Relaxed structures: Fm-3m Mg2Si(110) on Fd-3m Si(110)

3 cells of Mg2Si(110) on 4 of Si(110), with [1-1-2] along [1-10]; the film is strained by −0.8% and −0.8% in the plane and +0.5% along its normal. The learned potential PET-MAD placed the film on the substrate, for up to three pairs of terminations. DFT then relaxed up to 6 Å on each side of the interface, with the rest of the substrate held and the rest of the film rigid, and the same atoms of each slab alone.

The interface (8 H, 60 Mg and 126 Si atoms), relaxed in r2SCAN+rVV10:
194
Lattice="7.6806 0 0 0 10.862 0 0 0 57.6" pbc="T T F"
H 0.008 2.223 6.54
H 3.848 2.223 6.54
H 1.932 4.58 6.539
H 5.772 4.58 6.539
H 0.008 7.654 6.54
H 3.848 7.654 6.54
H 1.932 10.011 6.539
H 5.772 10.011 6.539
Si 1.927 0.02 7.755
Si 5.768 0.02 7.755
Si 0.008 1.355 7.756
Si 3.849 1.355 7.756
Si 1.927 5.451 7.755
Si 5.768 5.451 7.755
Si 0.008 6.786 7.756
Si 3.849 6.786 7.756
Si 0.006 2.723 9.655
Si 3.846 2.723 9.655
Si 1.927 4.077 9.654
Si 5.767 4.077 9.654
Si 0.006 8.154 9.655
Si 3.846 8.154 9.655
Si 1.927 9.508 9.654
Si 5.767 9.508 9.654
Si 1.922 0.004 11.569
Si 5.763 0.004 11.569
Si 0.004 1.359 11.568
Si 3.844 1.359 11.568
Si 1.922 5.435 11.569
Si 5.763 5.435 11.569
Si 0.004 6.79 11.568
Si 3.844 6.79 11.568
Si 0 2.716 13.483
Si 3.84 2.716 13.483
Si 1.92 4.073 13.483
Si 5.76 4.073 13.483
Si 0 8.146 13.483
Si 3.84 8.146 13.483
Si 1.92 9.504 13.483
Si 5.76 9.504 13.483
Si 1.92 0 15.403
Si 5.76 0 15.403
Si 0 1.358 15.403
Si 3.84 1.358 15.403
Si 1.92 5.431 15.403
Si 5.76 5.431 15.403
Si 0 6.789 15.403
Si 3.84 6.789 15.403
Si 0 2.716 17.323
Si 3.84 2.716 17.323
Si 1.92 4.073 17.323
Si 5.76 4.073 17.323
Si 0 8.146 17.323
Si 3.84 8.146 17.323
Si 1.92 9.504 17.323
Si 5.76 9.504 17.323
Si 1.92 0 19.243
Si 5.76 0 19.243
Si 0 1.358 19.243
Si 3.84 1.358 19.243
Si 1.92 5.431 19.243
Si 5.76 5.431 19.243
Si 0 6.789 19.243
Si 3.84 6.789 19.243
Si 0 2.716 21.163
Si 3.84 2.716 21.163
Si 1.92 4.073 21.163
Si 5.76 4.073 21.163
Si 0 8.146 21.163
Si 3.84 8.146 21.163
Si 1.92 9.504 21.163
Si 5.76 9.504 21.163
Si 1.92 0 23.083
Si 5.76 0 23.083
Si 0 1.358 23.083
Si 3.84 1.358 23.083
Si 1.92 5.431 23.083
Si 5.76 5.431 23.083
Si 0 6.789 23.083
Si 3.84 6.789 23.083
Si 0.009 2.712 24.987
Si 3.829 2.73 24.997
Si 1.909 4.074 24.986
Si 5.769 4.055 24.994
Si 3.841 8.142 24.995
Si 7.676 8.141 25.04
Si 1.922 9.506 25.038
Si 5.758 9.506 24.994
Si 5.753 0.041 26.868
Si 3.84 1.39 26.924
Si 7.667 1.387 26.914
Si 1.93 5.398 26.914
Si 5.756 5.394 26.922
Si 3.844 6.744 26.868
Si 1.913 0.056 26.953
Si 0.003 6.727 26.954
Si 7.598 8.287 28.737
Si 1.996 9.361 28.737
Si 3.932 7.982 28.82
Si 5.663 9.667 28.821
Si 0.038 2.634 28.892
Si 3.795 2.715 28.872
Si 5.799 4.071 28.872
Si 1.875 4.152 28.893
Mg 0.947 0.788 30.758
Mg 0.965 5.997 30.758
Mg 5.773 7.727 30.823
Mg 3.819 9.92 30.823
Si 0.956 8.824 30.892
Si 3.5 1.661 31.005
Si 6.092 5.125 31.006
Mg 6.08 2.37 31.067
Mg 3.513 4.415 31.068
Mg 2.263 7.901 33.085
Si 4.796 8.824 33.135
Mg 7.329 9.746 33.085
Mg 4.824 0.692 33.225
Si 7.395 1.542 33.215
Mg 2.218 2.531 33.183
Mg 7.374 4.254 33.183
Si 2.196 5.244 33.215
Mg 4.768 6.093 33.225
Mg 0.952 0.655 35.41
Si 3.512 1.581 35.4
Mg 6.086 2.481 35.416
Mg 3.505 4.304 35.416
Si 6.079 5.204 35.401
Mg 0.959 6.131 35.41
Mg 6.083 7.934 35.392
Si 0.955 8.824 35.364
Mg 3.508 9.713 35.392
Mg 4.794 0.679 37.644
Si 7.355 1.582 37.644
Mg 2.239 2.485 37.644
Mg 7.354 4.3 37.644
Si 2.235 5.203 37.644
Mg 4.799 6.106 37.644
Mg 2.234 7.92 37.644
Si 4.795 8.823 37.644
Mg 7.359 9.726 37.644
Mg 0.954 0.679 39.889
Si 3.515 1.582 39.89
Mg 6.079 2.485 39.889
Mg 3.514 4.3 39.889
Si 6.075 5.203 39.89
Mg 0.959 6.106 39.889
Mg 6.074 7.92 39.889
Si 0.954 8.823 39.89
Mg 3.519 9.726 39.889
Mg 4.794 0.679 42.135
Si 7.355 1.582 42.135
Mg 2.239 2.485 42.134
Mg 7.354 4.3 42.135
Si 2.235 5.203 42.135
Mg 4.799 6.106 42.134
Mg 2.234 7.92 42.135
Si 4.795 8.823 42.135
Mg 7.359 9.726 42.134
Mg 0.954 0.679 44.38
Si 3.515 1.582 44.381
Mg 6.079 2.485 44.38
Mg 3.514 4.3 44.38
Si 6.075 5.203 44.381
Mg 0.959 6.106 44.38
Mg 6.074 7.92 44.38
Si 0.954 8.823 44.381
Mg 3.519 9.726 44.38
Mg 4.794 0.679 46.626
Si 7.355 1.582 46.626
Mg 2.239 2.485 46.625
Mg 7.354 4.3 46.626
Si 2.235 5.203 46.626
Mg 4.799 6.106 46.625
Mg 2.234 7.92 46.626
Si 4.795 8.823 46.626
Mg 7.359 9.726 46.625
Mg 0.932 0.693 48.886
Si 3.516 1.582 48.903
Mg 6.099 2.469 48.886
Mg 3.492 4.314 48.886
Si 6.076 5.202 48.903
Mg 0.979 6.09 48.886
Mg 6.052 7.935 48.886
Si 0.956 8.823 48.903
Mg 3.539 9.711 48.886
Mg 4.889 0.61 51.018
Mg 2.138 2.55 51.017
Mg 7.449 4.23 51.018
Mg 4.698 6.17 51.017
Mg 2.328 7.851 51.018
Mg 7.259 9.791 51.017
Si 7.35 1.578 51.138
Si 2.23 5.199 51.138
Si 4.79 8.819 51.138

The strained slab of Fm-3m Mg2Si(110) alone (60 Mg and 30 Si atoms), relaxed in r2SCAN+rVV10:
90
Lattice="7.6806 0 0 0 10.862 0 0 0 33.6" pbc="T T F"
Si 3.514 1.581 6.67
Si 6.074 5.202 6.67
Si 0.953 8.822 6.67
Mg 1.05 0.606 6.783
Mg 5.977 2.556 6.783
Mg 3.61 4.227 6.783
Mg 0.856 6.176 6.782
Mg 6.17 7.848 6.783
Mg 3.417 9.797 6.783
Mg 4.769 0.693 8.931
Si 7.354 1.581 8.896
Mg 2.259 2.47 8.931
Mg 7.329 4.314 8.931
Si 2.233 5.202 8.896
Mg 4.819 6.09 8.931
Mg 2.208 7.934 8.931
Si 4.794 8.823 8.896
Mg 7.379 9.711 8.931
Mg 0.956 0.672 11.18
Si 3.514 1.582 11.196
Mg 6.071 2.492 11.18
Mg 3.516 4.293 11.18
Si 6.074 5.203 11.196
Mg 0.951 6.113 11.18
Mg 6.076 7.914 11.18
Si 0.953 8.823 11.196
Mg 3.511 9.733 11.179
Mg 4.792 0.68 13.421
Si 7.353 1.583 13.421
Mg 2.236 2.486 13.42
Mg 7.352 4.3 13.421
Si 2.232 5.203 13.421
Mg 4.797 6.106 13.42
Mg 2.231 7.921 13.421
Si 4.792 8.824 13.421
Mg 7.357 9.727 13.42
Mg 0.951 0.68 15.666
Si 3.512 1.583 15.666
Mg 6.077 2.486 15.665
Mg 3.511 4.3 15.666
Si 6.073 5.203 15.666
Mg 0.956 6.106 15.665
Mg 6.072 7.921 15.666
Si 0.952 8.824 15.666
Mg 3.517 9.727 15.665
Mg 4.792 0.68 17.911
Si 7.353 1.583 17.912
Mg 2.236 2.486 17.911
Mg 7.352 4.3 17.911
Si 2.232 5.203 17.912
Mg 4.797 6.106 17.911
Mg 2.231 7.921 17.911
Si 4.792 8.824 17.912
Mg 7.357 9.727 17.911
Mg 0.951 0.68 20.157
Si 3.512 1.583 20.157
Mg 6.077 2.486 20.156
Mg 3.511 4.3 20.157
Si 6.073 5.203 20.157
Mg 0.956 6.106 20.156
Mg 6.072 7.921 20.157
Si 0.952 8.824 20.157
Mg 3.517 9.727 20.156
Mg 4.792 0.68 22.402
Si 7.353 1.583 22.402
Mg 2.236 2.486 22.402
Mg 7.352 4.3 22.402
Si 2.232 5.203 22.402
Mg 4.797 6.106 22.402
Mg 2.231 7.921 22.402
Si 4.792 8.824 22.402
Mg 7.357 9.727 22.402
Mg 0.93 0.694 24.663
Si 3.514 1.582 24.679
Mg 6.097 2.47 24.663
Mg 3.49 4.315 24.663
Si 6.074 5.203 24.679
Mg 0.977 6.091 24.663
Mg 6.05 7.935 24.663
Si 0.953 8.824 24.679
Mg 3.537 9.711 24.663
Mg 4.886 0.61 26.794
Mg 2.136 2.55 26.794
Mg 7.447 4.231 26.794
Mg 4.696 6.171 26.794
Mg 2.326 7.852 26.794
Mg 7.256 9.792 26.794
Si 7.348 1.579 26.914
Si 2.228 5.199 26.914
Si 4.788 8.82 26.914
